Relaxed crystal structures

AgAl4Sb3Te2 (I-4m2), relaxed in r2SCAN+rVV10:
{"group": "I-4m2", "cell": {"a": 4.342, "c": 31.453}, "sites": [["Ag", "2a", 0, 0, 0], ["Al", "4e", 0, 0, 0.3968], ["Al", "4e", 0, 0, 0.2009], ["Sb", "2c", 0, 0.5, 0.25], ["Sb", "4f", 0, 0.5, 0.8481], ["Te", "4f", 0, 0.5, 0.0544]]}

AgAl3Sb2Te2 (P-4m2), relaxed in r2SCAN+rVV10:
{"group": "P-4m2", "cell": {"a": 4.339, "c": 12.643}, "sites": [["Ag", "1a", 0, 0, 0], ["Al", "1d", 0, 0, 0.5], ["Al", "2f", 0.5, 0.5, 0.2569], ["Sb", "2g", 0, 0.5, 0.6221], ["Te", "2g", 0, 0.5, 0.1356]]}

AgGaAl2Sb2Te2 (P-4m2), relaxed in r2SCAN+rVV10:
{"group": "P-4m2", "cell": {"a": 4.325, "c": 12.648}, "sites": [["Ag", "1a", 0, 0, 0], ["Ga", "1d", 0, 0, 0.5], ["Al", "2f", 0.5, 0.5, 0.258], ["Sb", "2g", 0, 0.5, 0.6208], ["Te", "2g", 0, 0.5, 0.1362]]}

AgAl2AsTe2 (I-4m2), relaxed in r2SCAN+rVV10:
{"group": "I-4m2", "cell": {"a": 4.171, "c": 19.005}, "sites": [["Ag", "2a", 0, 0, 0], ["Al", "4e", 0, 0, 0.3216], ["As", "2d", 0, 0.5, 0.75], ["Te", "4f", 0, 0.5, 0.0948]]}
